Relaxed crystal structures

Sb4Se3 (R-3m), relaxed in r2SCAN+D4:
{"group": "R-3m", "cell": {"a": 4.119, "c": 82.053}, "sites": [["Sb", "6c", 0, 0, 0.0352], ["Sb", "6c", 0, 0, 0.2467], ["Sb", "6c", 0, 0, 0.3176], ["Sb", "6c", 0, 0, 0.4646], ["Se", "6c", 0, 0, 0.1086], ["Se", "6c", 0, 0, 0.184], ["Se", "6c", 0, 0, 0.4015]]}

Sb4S3 (R-3m), relaxed in r2SCAN+D4:
{"group": "R-3m", "cell": {"a": 4.018, "c": 80.081}, "sites": [["Sb", "6c", 0, 0, 0.0373], ["Sb", "6c", 0, 0, 0.2444], ["Sb", "6c", 0, 0, 0.3163], ["Sb", "6c", 0, 0, 0.4657], ["S", "6c", 0, 0, 0.1103], ["S", "6c", 0, 0, 0.1842], ["S", "6c", 0, 0, 0.405]]}

Bi4Se3 (R-3m), relaxed in r2SCAN+D4:
{"group": "R-3m", "cell": {"a": 4.263, "c": 83.193}, "sites": [["Bi", "6c", 0, 0, 0.0375], ["Bi", "6c", 0, 0, 0.246], ["Bi", "6c", 0, 0, 0.3165], ["Bi", "6c", 0, 0, 0.4655], ["Se", "6c", 0, 0, 0.1093], ["Se", "6c", 0, 0, 0.1834], ["Se", "6c", 0, 0, 0.4024]]}

Sb4Te3 (R-3m), relaxed in r2SCAN+D4:
{"group": "R-3m", "cell": {"a": 4.303, "c": 84.888}, "sites": [["Sb", "6c", 0, 0, 0.0318], ["Sb", "6c", 0, 0, 0.2506], ["Sb", "6c", 0, 0, 0.3194], ["Sb", "6c", 0, 0, 0.4624], ["Te", "6c", 0, 0, 0.1058], ["Te", "6c", 0, 0, 0.1844], ["Te", "6c", 0, 0, 0.3961]]}

As4Se3 (R-3m), relaxed in r2SCAN+D4:
{"group": "R-3m", "cell": {"a": 3.753, "c": 79.327}, "sites": [["As", "6c", 0, 0, 0.031], ["As", "6c", 0, 0, 0.2483], ["As", "6c", 0, 0, 0.3186], ["As", "6c", 0, 0, 0.4625], ["Se", "6c", 0, 0, 0.107], ["Se", "6c", 0, 0, 0.1859], ["Se", "6c", 0, 0, 0.3999]]}
